Relaxed structures from a DFT study of the step Si-H* + SiMe3(NMe2) → Si-SiMe3* + HNMe2 on 4H-SiC(0001), with one H on each top Si atom

They can include metastable forms, forms that only their symmetry keeps from distorting, and reference structures, such as a clean host or a free molecule. Many lattices were held, and may come from another functional. Learned potentials proposed many of the starting structures, and made any amorphous part.

A slab (51 C, 32 H and 49 Si atoms), relaxed in r2SCAN+rVV10 with the first 36 atoms held:
132
Lattice="10.6518 0 0 -5.3259 9.2248 0 0 0 24" pbc="T T F"
H 0 0 4.75
H 5.326 0 4.75
H 2.663 1.537 4.75
H 7.989 1.537 4.75
H 0 3.075 4.75
H 5.326 3.075 4.75
H -2.663 4.612 4.75
H 2.663 4.612 4.75
H 0 6.15 4.75
H 5.326 6.15 4.75
H -2.663 7.687 4.75
H 2.663 7.687 4.75
C 0 0 5.848
C 5.326 0 5.848
C 2.663 1.537 5.848
C 7.989 1.537 5.848
C 0 3.075 5.848
C 5.326 3.075 5.848
C -2.663 4.612 5.848
C 2.663 4.612 5.848
C 0 6.15 5.848
C 5.326 6.15 5.848
C -2.663 7.687 5.848
C 2.663 7.687 5.848
Si 3.551 0 6.479
Si 8.876 0 6.479
Si 0.888 1.537 6.479
Si 6.214 1.537 6.479
Si -1.775 3.075 6.479
Si 3.551 3.075 6.479
Si 0.888 4.612 6.479
Si 6.214 4.612 6.479
Si -1.775 6.15 6.479
Si 3.551 6.15 6.479
Si -4.438 7.687 6.479
Si 0.888 7.687 6.479
C 8.876 0 8.366
C 0.885 1.535 8.367
C 6.214 1.54 8.366
C -1.775 3.078 8.367
C 3.551 3.074 8.366
C 0.891 4.611 8.367
C 6.213 4.614 8.369
C 3.553 6.149 8.369
C -1.775 6.15 8.366
C 0.89 7.686 8.366
C 6.213 7.686 8.369
C -1.777 9.223 8.366
Si 5.326 0 8.988
Si 2.661 1.537 8.992
Si 7.99 1.539 8.992
Si 0 3.075 8.995
Si 5.325 3.078 8.998
Si -2.664 4.616 8.999
Si 2.667 4.612 8.999
Si 0.002 6.148 8.992
Si 5.326 6.15 9.004
Si -2.665 7.685 8.998
Si 2.666 7.686 8.998
Si 5.324 9.221 8.999
C 5.326 0 10.864
C 2.66 1.538 10.872
C 7.991 1.54 10.872
C 0 3.075 10.879
C 5.325 3.079 10.884
C -2.665 4.617 10.885
C 2.669 4.612 10.885
C 0.001 6.147 10.872
C 5.326 6.15 10.893
C -2.665 7.684 10.884
C 2.667 7.686 10.884
C 5.323 9.22 10.885
Si 1.774 0.001 11.509
Si 7.1 0.004 11.499
Si -0.887 1.536 11.511
Si 4.436 1.534 11.499
Si 1.776 3.075 11.511
Si 7.103 3.075 11.509
Si -0.888 4.613 11.512
Si 4.443 4.618 11.538
Si 1.775 6.148 11.509
Si 7.094 6.151 11.538
Si -0.883 7.686 11.499
Si 4.442 7.68 11.538
C 1.774 0.003 13.397
C 7.096 0.01 13.381
C -0.887 1.538 13.404
C 4.432 1.528 13.381
C 1.775 3.074 13.404
C 7.105 3.074 13.397
C -0.887 4.612 13.404
C 4.445 4.615 13.445
C 1.774 6.147 13.397
C 7.096 6.154 13.445
C -0.876 7.686 13.381
C 4.438 7.68 13.445
Si 0.003 0.004 14.023
Si 5.326 0 14.001
Si 2.665 1.536 14.011
Si 7.987 1.536 14.011
Si 0 3.075 14.019
Si 5.328 3.052 14.003
Si -2.661 4.608 14.023
Si 2.659 4.612 14.023
Si 0 6.152 14.011
Si -2.644 7.7 14.004
Si 2.643 7.697 14.003
Si 5.326 6.15 14.168
H 0.028 0.032 15.515
H 5.326 0 15.492
H 2.677 1.536 15.503
H 7.981 1.526 15.503
H 5.348 2.95 15.475
H 0 3.075 15.51
H 2.622 4.62 15.514
H 8.003 4.572 15.515
H -0.006 6.162 15.503
H 2.545 7.731 15.475
H -2.566 7.767 15.475
Si 5.325 6.148 16.66
H 4.302 3.885 17.161
H -2.855 6.396 17.159
H 3.881 8.167 17.168
H 6.067 3.819 17.288
H 2.936 6.673 17.283
H -3.684 7.955 17.292
C 5.19 4.447 17.452
C -3.786 6.881 17.454
C 3.919 7.115 17.454
H 5.119 4.646 18.529
H 6.731 6.718 18.53
H 4.122 7.069 18.53

A slab (51 C, 32 H and 49 Si atoms), relaxed in rev-vdW-DF2 with the first 36 atoms held:
132
Lattice="10.6518 0 0 -5.3259 9.2248 0 0 0 24" pbc="T T F"
H 0 0 4.75
H 5.326 0 4.75
H 2.663 1.537 4.75
H 7.989 1.537 4.75
H 0 3.075 4.75
H 5.326 3.075 4.75
H -2.663 4.612 4.75
H 2.663 4.612 4.75
H 0 6.15 4.75
H 5.326 6.15 4.75
H -2.663 7.687 4.75
H 2.663 7.687 4.75
C 0 0 5.848
C 5.326 0 5.848
C 2.663 1.537 5.848
C 7.989 1.537 5.848
C 0 3.075 5.848
C 5.326 3.075 5.848
C -2.663 4.612 5.848
C 2.663 4.612 5.848
C 0 6.15 5.848
C 5.326 6.15 5.848
C -2.663 7.687 5.848
C 2.663 7.687 5.848
Si 3.551 0 6.479
Si 8.876 0 6.479
Si 0.888 1.537 6.479
Si 6.214 1.537 6.479
Si -1.775 3.075 6.479
Si 3.551 3.075 6.479
Si 0.888 4.612 6.479
Si 6.214 4.612 6.479
Si -1.775 6.15 6.479
Si 3.551 6.15 6.479
Si -4.438 7.687 6.479
Si 0.888 7.687 6.479
C 8.876 0 8.374
C 0.885 1.535 8.375
C 6.213 1.54 8.373
C -1.775 3.078 8.375
C 3.551 3.074 8.374
C 0.891 4.611 8.375
C 6.213 4.614 8.377
C 3.553 6.149 8.377
C -1.775 6.15 8.374
C 0.89 7.686 8.373
C 6.212 7.686 8.377
C -1.777 9.223 8.373
Si 5.326 0 9.002
Si 2.661 1.537 9.006
Si 7.99 1.539 9.006
Si 0 3.075 9.01
Si 5.325 3.078 9.013
Si -2.664 4.616 9.014
Si 2.667 4.612 9.014
Si 0.002 6.148 9.006
Si 5.326 6.15 9.02
Si -2.665 7.685 9.013
Si 2.666 7.686 9.013
Si 5.324 9.222 9.014
C 5.326 0 10.885
C 2.66 1.538 10.893
C 7.991 1.54 10.893
C 0 3.075 10.9
C 5.325 3.079 10.906
C -2.665 4.618 10.907
C 2.67 4.612 10.907
C 0.001 6.146 10.893
C 5.326 6.15 10.916
C -2.666 7.684 10.906
C 2.668 7.686 10.906
C 5.323 9.219 10.907
Si 1.774 0.001 11.536
Si 7.1 0.004 11.526
Si -0.887 1.536 11.539
Si 4.436 1.534 11.525
Si 1.776 3.075 11.539
Si 7.103 3.075 11.536
Si -0.888 4.613 11.539
Si 1.775 6.148 11.536
Si -0.883 7.686 11.526
Si 4.443 4.618 11.567
Si 7.094 6.151 11.567
Si 4.442 7.68 11.567
C 1.774 0.003 13.432
C 7.097 0.01 13.415
C -0.887 1.538 13.44
C 4.432 1.528 13.415
C 1.775 3.075 13.44
C 7.105 3.074 13.431
C -0.887 4.612 13.44
C 1.774 6.147 13.432
C -0.876 7.686 13.415
C 4.446 4.616 13.483
C 7.095 6.154 13.483
C 4.438 7.679 13.483
Si 5.326 0 14.043
Si 5.328 3.051 14.046
Si -2.644 7.7 14.047
Si 2.642 7.697 14.047
Si 0.003 0.004 14.067
Si 2.665 1.536 14.054
Si 7.987 1.536 14.054
Si 0 3.075 14.062
Si -2.661 4.608 14.067
Si 2.658 4.613 14.067
Si 0 6.152 14.054
Si 5.326 6.149 14.217
H 5.326 0 15.547
H 5.35 2.942 15.529
H 2.537 7.733 15.529
H -2.56 7.774 15.529
H 0.029 0.037 15.57
H 2.678 1.535 15.559
H 7.98 1.526 15.559
H 0 3.075 15.566
H 2.617 4.618 15.57
H 8.007 4.569 15.57
H -0.005 6.163 15.559
Si 5.326 6.148 16.72
H 4.294 3.873 17.218
H -2.839 6.393 17.218
H 3.872 8.18 17.22
H 6.074 3.806 17.348
H 2.922 6.672 17.346
H -3.673 7.968 17.349
C 5.189 4.437 17.518
C -3.776 6.886 17.518
C 3.911 7.122 17.518
H 5.117 4.632 18.604
H 6.743 6.725 18.604
H 4.115 7.085 18.604

A slab (51 C, 32 H and 49 Si atoms), relaxed in PBEsol with the first 36 atoms held:
132
Lattice="10.6518 0 0 -5.3259 9.2248 0 0 0 24" pbc="T T F"
H 0 0 4.75
H 5.326 0 4.75
H 2.663 1.537 4.75
H 7.989 1.537 4.75
H 0 3.075 4.75
H 5.326 3.075 4.75
H -2.663 4.612 4.75
H 2.663 4.612 4.75
H 0 6.15 4.75
H 5.326 6.15 4.75
H -2.663 7.687 4.75
H 2.663 7.687 4.75
C 0 0 5.848
C 5.326 0 5.848
C 2.663 1.537 5.848
C 7.989 1.537 5.848
C 0 3.075 5.848
C 5.326 3.075 5.848
C -2.663 4.612 5.848
C 2.663 4.612 5.848
C 0 6.15 5.848
C 5.326 6.15 5.848
C -2.663 7.687 5.848
C 2.663 7.687 5.848
Si 3.551 0 6.479
Si 8.876 0 6.479
Si 0.888 1.537 6.479
Si 6.214 1.537 6.479
Si -1.775 3.075 6.479
Si 3.551 3.075 6.479
Si 0.888 4.612 6.479
Si 6.214 4.612 6.479
Si -1.775 6.15 6.479
Si 3.551 6.15 6.479
Si -4.438 7.687 6.479
Si 0.888 7.687 6.479
C 8.876 0 8.368
C 0.885 1.535 8.369
C 6.214 1.54 8.367
C -1.775 3.078 8.369
C 3.551 3.074 8.368
C 0.891 4.611 8.369
C 6.213 4.614 8.37
C 3.553 6.149 8.37
C -1.775 6.15 8.368
C 0.89 7.686 8.367
C 6.213 7.686 8.37
C -1.777 9.223 8.367
Si 5.326 0 8.991
Si 2.661 1.537 8.996
Si 7.99 1.539 8.996
Si 0 3.075 8.999
Si 5.325 3.078 9.002
Si -2.664 4.616 9.003
Si 2.667 4.612 9.003
Si 0.001 6.148 8.996
Si 5.326 6.15 9.008
Si -2.665 7.685 9.002
Si 2.666 7.686 9.002
Si 5.323 9.221 9.003
C 5.326 0 10.87
C 2.66 1.538 10.878
C 7.991 1.54 10.878
C 0 3.075 10.885
C 5.325 3.079 10.89
C -2.665 4.618 10.891
C 2.67 4.612 10.891
C 0.001 6.147 10.878
C 5.326 6.15 10.898
C -2.666 7.684 10.89
C 2.667 7.686 10.89
C 5.322 9.219 10.891
Si 1.774 0.001 11.516
Si 7.1 0.003 11.507
Si -0.887 1.536 11.519
Si 4.436 1.535 11.506
Si 1.776 3.075 11.519
Si 7.103 3.076 11.516
Si -0.889 4.613 11.519
Si 4.444 4.618 11.546
Si 1.775 6.148 11.516
Si 7.093 6.151 11.546
Si -0.884 7.686 11.506
Si 4.441 7.679 11.546
C 1.774 0.003 13.406
C 7.097 0.009 13.391
C -0.887 1.537 13.414
C 4.432 1.529 13.391
C 1.775 3.075 13.414
C 7.105 3.075 13.406
C -0.888 4.612 13.414
C 1.774 6.147 13.406
C -0.877 7.686 13.391
C 4.447 4.617 13.454
C 7.093 6.154 13.455
C 4.438 7.678 13.455
Si 0.003 0.002 14.034
Si 5.326 0 14.014
Si 2.665 1.536 14.023
Si 7.987 1.536 14.023
Si 0 3.075 14.031
Si 5.328 3.053 14.017
Si -2.662 4.609 14.034
Si 2.66 4.613 14.034
Si 0 6.152 14.023
Si -2.645 7.699 14.017
Si 2.644 7.696 14.017
Si 5.326 6.149 14.182
H 0.027 0.028 15.541
H 5.326 0 15.519
H 2.677 1.535 15.529
H 7.98 1.527 15.529
H 5.349 2.954 15.506
H 0 3.075 15.536
H 2.626 4.621 15.541
H 8.001 4.575 15.541
H -0.004 6.162 15.529
H 2.548 7.728 15.506
H -2.57 7.766 15.506
Si 5.326 6.149 16.673
H 4.292 3.881 17.163
H -2.846 6.389 17.163
H 3.881 8.178 17.167
H 6.074 3.812 17.294
H 2.928 6.67 17.292
H -3.679 7.965 17.297
C 5.189 4.444 17.466
C -3.782 6.882 17.467
C 3.918 7.119 17.467
H 5.116 4.64 18.553
H 6.738 6.72 18.554
H 4.122 7.08 18.554
